Relaxed structures: I-42m Cu2CdGeTe4(001) on I4/mmm Ba3In2O6(001)

1 cell of Cu2CdGeTe4(001) on 2 of Ba3In2O6(001), with [100] along [1-10]; the film is strained by −3.6% and −3.6% in the plane and +4.9% along its normal. The learned potential PET-MAD placed the film on the substrate, for up to three pairs of terminations. DFT then relaxed up to 6 Å on each side of the interface, with the rest of the substrate held and the rest of the film rigid, and the same atoms of each slab alone.

The interface (18 Ba, 4 Cd, 8 Cu, 4 Ge, 12 In, 36 O and 16 Te atoms), relaxed in r2SCAN+rVV10:
98
Lattice="4.1927 4.1927 0 -4.1927 4.1927 0 0 0 69.12" pbc="T T F"
O -2.101 2.101 6.935
O 2.092 2.101 6.935
Ba 0.002 4.19 7.256
Ba 0.002 8.383 7.256
In -2.096 2.098 8.994
In 2.096 2.098 8.994
O -0.001 2.096 9.392
O -2.097 4.193 9.394
O 2.096 4.193 9.394
O -0.001 6.288 9.392
Ba -0.001 4.191 11.203
Ba 4.192 4.191 11.203
O 0 2.096 13.016
O -2.096 4.193 13.016
O 2.096 4.193 13.016
O 0 6.289 13.016
In -2.096 2.096 13.41
In 2.096 2.096 13.41
Ba 0 0 15.155
Ba 0 4.193 15.155
O -2.096 2.096 15.492
O 2.096 2.096 15.492
O 0 0 17.7
O 0 4.193 17.7
Ba -2.096 2.096 18.038
Ba 2.096 2.096 18.038
In 0 0 19.782
In 0 4.193 19.782
O 0 2.096 20.177
O -2.096 4.193 20.177
O 2.096 4.193 20.177
O 0 6.289 20.177
Ba -2.096 2.096 21.983
Ba 2.096 2.096 21.983
O 0 2.096 23.789
O -2.096 4.193 23.789
O 2.096 4.193 23.789
O 0 6.289 23.789
In 0 0 24.183
In 0 4.193 24.183
Ba -2.096 2.096 25.927
Ba 2.096 2.096 25.927
O 0 0 26.265
O 0 4.193 26.265
O -2.096 2.096 28.473
O 2.096 2.096 28.473
Ba 0 0 28.811
Ba 0 4.193 28.811
In -2.096 2.096 30.555
In 2.096 2.096 30.555
O 0 2.096 30.949
O -2.096 4.193 30.949
O 2.096 4.193 30.949
O 0 6.289 30.949
Ba -4.191 4.19 32.747
Ba -0.003 4.197 32.755
O 0.008 2.097 34.48
O 2.105 4.19 34.538
O -2.106 4.199 34.585
O -0.008 6.29 34.636
In 2.08 2.106 34.903
In 2.094 6.285 34.939
Ba 4.127 4.254 36.717
Ba -0.097 4.147 36.76
O -1.808 2.059 36.957
O 2.039 2.1 36.989
Cu 1.996 2.26 38.907
Te 1.752 4.52 39.94
Te -2.089 4.177 39.982
Cd 4.014 4.295 41.583
Ge -0.15 4.288 41.72
Te -0.175 2.27 43.366
Te -0.183 6.316 43.359
Cu 1.917 2.199 44.772
Cu 1.915 6.396 44.774
Te -2.378 4.299 46.2
Te 2.034 4.297 46.194
Cd -0.171 4.295 47.902
Ge 4.018 4.295 47.902
Te -0.179 2.09 49.605
Te -0.18 6.499 49.606
Cu 1.915 2.203 51.032
Cu 1.917 6.392 51.031
Te -2.159 4.297 52.453
Te 1.815 4.299 52.458
Ge -0.174 4.295 54.16
Cd 4.022 4.295 54.16
Te -0.18 2.306 55.865
Te -0.18 6.282 55.864
Cu 1.917 2.199 57.289
Cu 1.915 6.396 57.291
Te -2.345 4.285 58.71
Te 1.995 4.311 58.705
Ge 4.016 4.29 60.36
Cd -0.174 4.292 60.514
Te 0.125 2.001 62.114
Te -0.458 6.579 62.12
Cu 1.93 6.391 62.181

The strained slab of I-42m Cu2CdGeTe4(001) alone (4 Cd, 8 Cu, 4 Ge and 16 Te atoms), relaxed in r2SCAN+rVV10:
32
Lattice="4.1927 4.1927 0 -4.1927 4.1927 0 0 0 35.84" pbc="T T F"
Cu 1.928 2.202 6.758
Te -2.084 4.014 6.833
Te 1.745 4.582 6.832
Cd 4.022 4.294 8.462
Ge -0.169 4.294 8.599
Te -0.161 2.273 10.256
Te -0.188 6.314 10.255
Cu 1.922 2.193 11.666
Cu 1.921 6.39 11.667
Te -2.373 4.293 13.093
Te 2.039 4.291 13.088
Cd -0.166 4.289 14.795
Ge 4.024 4.289 14.795
Te -0.174 2.084 16.499
Te -0.175 6.494 16.5
Cu 1.921 2.198 17.926
Cu 1.922 6.386 17.924
Te -2.154 4.291 19.347
Te 1.82 4.293 19.352
Ge -0.169 4.289 21.054
Cd 4.027 4.289 21.054
Te -0.175 2.301 22.759
Te -0.174 6.277 22.758
Cu 1.922 2.193 24.183
Cu 1.921 6.39 24.185
Te -2.34 4.279 25.603
Te 2 4.305 25.598
Ge 4.021 4.284 27.254
Cd -0.169 4.286 27.408
Te 0.13 1.995 29.008
Te -0.453 6.573 29.014
Cu 1.935 6.385 29.075
